Relaxed structures: R-3m AgScO2(01-12) on P63mc CdSe(11-20)

5 cells of AgScO2(01-12) on 2 of CdSe(11-20), with [20-2-1] along [1-100]; the film is strained by +4.0% and −1.7% in the plane and −1.1% along its normal. The learned potential PET-MAD placed the film on the substrate, for up to three pairs of terminations. DFT then relaxed up to 6 Å on each side of the interface, with the rest of the substrate held and the rest of the film rigid, and the same atoms of each slab alone.

The interface (35 Ag, 44 Cd, 70 O, 35 Sc and 44 Se atoms), relaxed in r2SCAN+rVV10:
228
Lattice="0 7.4971 0 -14.0974 0 0 0 0 53.76" pbc="T T F"
Se -13.358 2.359 6.596
Se -6.309 2.359 6.596
Se -9.834 5.131 6.596
Se -2.785 5.131 6.596
Cd -10.956 2.926 7.292
Cd -3.907 2.926 7.292
Cd -7.429 4.565 7.291
Cd -0.38 4.565 7.291
Cd -7.071 1.241 8.838
Cd -0.022 1.241 8.838
Cd -10.598 6.252 8.837
Cd -3.549 6.252 8.837
Se -9.749 1.275 8.932
Se -2.7 1.275 8.932
Se -13.274 6.218 8.931
Se -6.225 6.218 8.931
Se -13.26 2.482 11.045
Se -6.212 2.482 11.045
Se -9.737 5.013 11.046
Se -2.688 5.013 11.046
Cd -10.605 2.511 11.112
Cd -3.556 2.511 11.112
Cd -7.08 4.984 11.113
Cd -0.031 4.984 11.113
Se -9.703 1.25 13.232
Cd -7.05 1.25 13.232
Se -2.654 1.25 13.232
Cd -0.002 1.25 13.232
Se -13.227 6.248 13.232
Cd -10.575 6.248 13.232
Se -6.179 6.248 13.232
Cd -3.526 6.248 13.232
Se -13.227 2.499 15.396
Cd -10.575 2.499 15.396
Se -6.179 2.499 15.396
Cd -3.526 2.499 15.396
Se -9.703 4.998 15.396
Cd -7.05 4.998 15.396
Se -2.654 4.998 15.396
Cd -0.002 4.998 15.396
Se -9.703 1.25 17.561
Cd -7.05 1.25 17.561
Se -2.654 1.25 17.561
Cd -0.002 1.25 17.561
Se -13.227 6.248 17.561
Cd -10.575 6.248 17.561
Se -6.179 6.248 17.561
Cd -3.526 6.248 17.561
Se -13.227 2.499 19.725
Cd -10.575 2.499 19.725
Se -6.179 2.499 19.725
Cd -3.526 2.499 19.725
Se -9.703 4.998 19.725
Cd -7.05 4.998 19.725
Se -2.654 4.998 19.725
Cd -0.002 4.998 19.725
Se -9.703 1.25 21.889
Cd -7.05 1.25 21.889
Se -2.654 1.25 21.889
Cd -0.002 1.25 21.889
Se -13.227 6.248 21.889
Cd -10.575 6.248 21.889
Se -6.179 6.248 21.889
Cd -3.526 6.248 21.889
Cd -10.644 2.474 24.005
Se -6.139 2.479 24.022
Se -9.678 4.932 23.999
Cd -0.046 5.02 24.017
Se -13.287 2.514 24.066
Cd -3.478 2.539 24.065
Cd -7.016 4.974 24.062
Se -2.689 5.085 24.097
Se -9.678 1.099 26.057
Cd -7.026 1.162 26.119
Se -13.226 6.335 26.128
Cd -10.583 6.128 26.163
Cd -3.528 6.458 26.228
Cd -0.131 1.298 26.255
Se -6.182 6.155 26.279
Se -2.76 1.503 26.383
Cd -10.863 2.637 27.74
Cd -0.238 4.657 27.782
Cd -7.218 4.711 28.245
Se -6.283 2.248 28.35
Cd -3.82 3.174 28.306
Se -13.309 2.425 28.444
Se -9.858 4.897 28.358
Se -2.576 5.465 28.461
O -6.987 4.843 30.511
O -4.16 3.239 30.592
O -1.42 1.791 30.712
O -12.647 0.321 30.762
O -9.777 6.454 31.023
Sc -6.153 2.988 31.128
Sc -0.493 0.061 31.212
Ag -11.827 2.199 31.192
Ag -0.577 3.656 31.167
Sc -8.973 4.636 31.206
Sc -11.745 6.101 31.242
Ag -6.196 6.673 31.156
Ag -9.007 0.804 31.287
Sc -3.308 1.49 31.269
Ag -3.384 5.121 31.256
O -5.39 1.044 31.624
O -8.183 2.666 31.582
O -10.988 4.098 31.598
O -13.837 5.552 31.573
O -2.574 7.048 31.651
O -0.407 0.209 33.234
O -6.025 3.228 33.167
O -3.23 1.718 33.262
O -8.845 4.737 33.25
O -11.711 6.219 33.269
Sc -5.267 1.305 33.705
Sc -8.059 2.841 33.693
Sc -10.887 4.306 33.698
Ag -5.233 5.08 33.719
Sc -13.721 5.776 33.683
Sc -2.437 7.279 33.712
Ag -10.889 0.589 33.767
Ag -13.693 2.066 33.75
Ag -2.422 3.575 33.758
Ag -8.063 6.601 33.766
O -7.255 0.964 34.244
O -10.058 2.449 34.24
O -12.889 3.924 34.245
O -1.619 5.426 34.257
O -4.446 6.934 34.253
O -2.246 0.177 35.76
O -5.066 1.676 35.76
O -7.885 3.176 35.76
O -10.704 4.675 35.76
O -13.524 6.174 35.76
Ag -12.696 0.533 36.325
Sc -7.057 1.283 36.324
Ag -1.418 2.032 36.325
Sc -9.876 2.782 36.324
Ag -4.238 3.531 36.325
Sc -12.696 4.281 36.324
Ag -7.057 5.031 36.325
Sc -1.418 5.781 36.324
Ag -9.877 6.53 36.325
Sc -4.237 7.28 36.324
O -9.048 0.889 36.887
O -11.868 2.389 36.887
O -0.59 3.888 36.887
O -3.409 5.388 36.887
O -6.229 6.887 36.887
O -4.002 0.191 38.387
O -6.821 1.69 38.387
O -9.64 3.19 38.387
O -12.46 4.689 38.387
O -1.182 6.189 38.387
Ag -0.354 0.547 38.952
Sc -8.812 1.297 38.951
Ag -3.174 2.046 38.952
Sc -11.632 2.796 38.951
Ag -5.993 3.546 38.952
Sc -0.354 4.296 38.951
Ag -8.813 5.045 38.952
Sc -3.173 5.795 38.951
Ag -11.632 6.545 38.952
Sc -5.993 7.295 38.951
O -10.804 0.904 39.514
O -13.623 2.403 39.514
O -2.346 3.902 39.514
O -5.165 5.402 39.514
O -7.984 6.901 39.514
O -5.757 0.205 41.014
O -8.577 1.705 41.014
O -11.396 3.204 41.014
O -0.118 4.704 41.014
O -2.938 6.203 41.014
Ag -2.11 0.561 41.579
Sc -10.568 1.311 41.578
Ag -4.929 2.061 41.579
Sc -13.387 2.811 41.578
Ag -7.749 3.56 41.579
Sc -2.109 4.31 41.578
Ag -10.568 5.059 41.579
Sc -4.929 5.809 41.578
Ag -13.388 6.559 41.579
Sc -7.748 7.309 41.578
O -12.559 0.918 42.141
O -1.282 2.417 42.141
O -4.101 3.917 42.141
O -6.92 5.416 42.141
O -9.74 6.916 42.141
O -7.559 0.136 43.654
O -10.379 1.636 43.654
O -13.198 3.135 43.654
O -1.921 4.635 43.654
O -4.74 6.134 43.654
Ag -3.931 0.493 44.127
Ag -6.751 1.993 44.127
Ag -9.57 3.492 44.127
Ag -12.39 4.992 44.127
Ag -1.112 6.491 44.127
Sc -12.376 1.284 44.209
Sc -1.098 2.783 44.209
Sc -3.917 4.283 44.209
Sc -6.737 5.782 44.209
Sc -9.556 7.282 44.209
O -0.313 0.856 44.642
O -3.133 2.355 44.642
O -5.952 3.854 44.642
O -8.772 5.354 44.642
O -11.591 6.853 44.642
O -12.273 1.479 46.314
O -0.995 2.979 46.314
O -3.815 4.478 46.314
O -6.634 5.978 46.314
O -9.454 7.477 46.314
Ag -5.81 0.376 46.691
Sc -0.255 0.96 46.659
Ag -8.63 1.875 46.691
Sc -3.074 2.459 46.659
Ag -11.449 3.375 46.691
Sc -5.894 3.958 46.659
Ag -0.171 4.874 46.691
Sc -8.713 5.458 46.659
Ag -2.991 6.373 46.691
Sc -11.533 6.957 46.659
O -2.188 0.726 47.166
O -5.008 2.226 47.166
O -7.827 3.725 47.166
O -10.647 5.225 47.166
O -13.466 6.724 47.166

The strained slab of R-3m AgScO2(01-12) alone (35 Ag, 70 O and 35 Sc atoms), relaxed in r2SCAN+rVV10:
140
Lattice="0 7.4971 0 -14.0974 0 0 0 0 30.24" pbc="T T F"
O -12.633 0.352 6.914
O -1.355 1.851 6.914
O -4.175 3.351 6.915
O -6.994 4.851 6.915
O -9.814 6.35 6.915
Sc -0.469 0.115 7.412
Ag -9.014 0.695 7.417
Sc -3.289 1.615 7.412
Ag -11.833 2.194 7.416
Sc -6.108 3.114 7.412
Ag -0.556 3.694 7.416
Sc -8.928 4.614 7.412
Ag -3.374 5.193 7.417
Sc -11.748 6.113 7.412
Ag -6.195 6.693 7.417
O -5.368 1.092 7.758
O -8.187 2.591 7.758
O -11.006 4.09 7.758
O -13.826 5.59 7.758
O -2.548 7.089 7.758
O -0.408 0.22 9.432
O -3.228 1.72 9.432
O -6.048 3.219 9.432
O -8.867 4.718 9.432
O -11.687 6.218 9.432
Ag -10.885 0.576 9.949
Sc -5.263 1.29 9.862
Ag -13.704 2.075 9.949
Sc -8.083 2.789 9.862
Ag -2.427 3.575 9.949
Sc -10.903 4.288 9.862
Ag -5.247 5.074 9.95
Sc -13.722 5.788 9.862
Ag -8.066 6.574 9.949
Sc -2.444 7.287 9.862
O -7.258 0.935 10.418
O -10.078 2.435 10.418
O -12.897 3.934 10.418
O -1.619 5.434 10.418
O -4.439 6.933 10.418
O -2.254 0.164 11.931
O -5.074 1.663 11.931
O -7.893 3.163 11.931
O -10.713 4.662 11.931
O -13.532 6.162 11.931
Ag -12.704 0.52 12.496
Sc -7.065 1.27 12.494
Ag -1.427 2.019 12.496
Sc -9.884 2.769 12.494
Ag -4.246 3.519 12.496
Sc -12.704 4.269 12.494
Ag -7.065 5.018 12.496
Sc -1.426 5.768 12.494
Ag -9.885 6.518 12.496
Sc -4.246 7.267 12.494
O -9.057 0.876 13.058
O -11.876 2.376 13.058
O -0.598 3.875 13.058
O -3.418 5.375 13.058
O -6.237 6.874 13.058
O -4.01 0.178 14.558
O -6.829 1.678 14.558
O -9.649 3.177 14.558
O -12.468 4.676 14.558
O -1.19 6.176 14.558
Ag -0.362 0.534 15.123
Sc -8.82 1.284 15.122
Ag -3.182 2.034 15.123
Sc -11.64 2.783 15.122
Ag -6.001 3.533 15.123
Sc -0.362 4.283 15.122
Ag -8.821 5.032 15.123
Sc -3.182 5.782 15.122
Ag -11.64 6.532 15.123
Sc -6.001 7.282 15.122
O -10.812 0.891 15.685
O -13.632 2.39 15.685
O -2.354 3.89 15.685
O -5.173 5.389 15.685
O -7.993 6.888 15.685
O -5.765 0.192 17.185
O -8.585 1.692 17.185
O -11.404 3.191 17.185
O -0.126 4.691 17.185
O -2.946 6.19 17.185
Ag -2.118 0.548 17.75
Sc -10.576 1.298 17.749
Ag -4.937 2.048 17.75
Sc -13.396 2.798 17.749
Ag -7.757 3.547 17.75
Sc -2.118 4.297 17.749
Ag -10.576 5.047 17.75
Sc -4.937 5.796 17.749
Ag -13.396 6.546 17.75
Sc -7.757 7.296 17.749
O -12.568 0.905 18.312
O -1.29 2.404 18.312
O -4.109 3.904 18.312
O -6.929 5.403 18.312
O -9.748 6.903 18.312
O -7.568 0.123 19.825
O -10.387 1.623 19.825
O -13.207 3.122 19.825
O -1.929 4.622 19.825
O -4.748 6.121 19.825
Ag -3.939 0.481 20.298
Ag -6.759 1.98 20.298
Ag -9.578 3.479 20.298
Ag -12.398 4.979 20.298
Ag -1.12 6.478 20.298
Sc -12.384 1.271 20.38
Sc -1.106 2.771 20.38
Sc -3.925 4.27 20.38
Sc -6.745 5.769 20.38
Sc -9.565 7.269 20.38
O -0.322 0.843 20.812
O -3.141 2.342 20.812
O -5.96 3.842 20.812
O -8.78 5.341 20.812
O -11.6 6.84 20.812
O -12.281 1.466 22.485
O -1.004 2.966 22.485
O -3.823 4.465 22.485
O -6.643 5.965 22.485
O -9.462 7.464 22.485
Sc -0.263 0.947 22.83
Sc -3.082 2.446 22.83
Sc -5.902 3.946 22.83
Sc -8.721 5.445 22.83
Sc -11.541 6.945 22.83
Ag -5.818 0.363 22.862
Ag -8.638 1.862 22.862
Ag -11.457 3.362 22.862
Ag -0.179 4.861 22.862
Ag -2.999 6.361 22.862
O -2.197 0.714 23.337
O -5.016 2.213 23.337
O -7.836 3.712 23.337
O -10.655 5.212 23.337
O -13.475 6.711 23.337
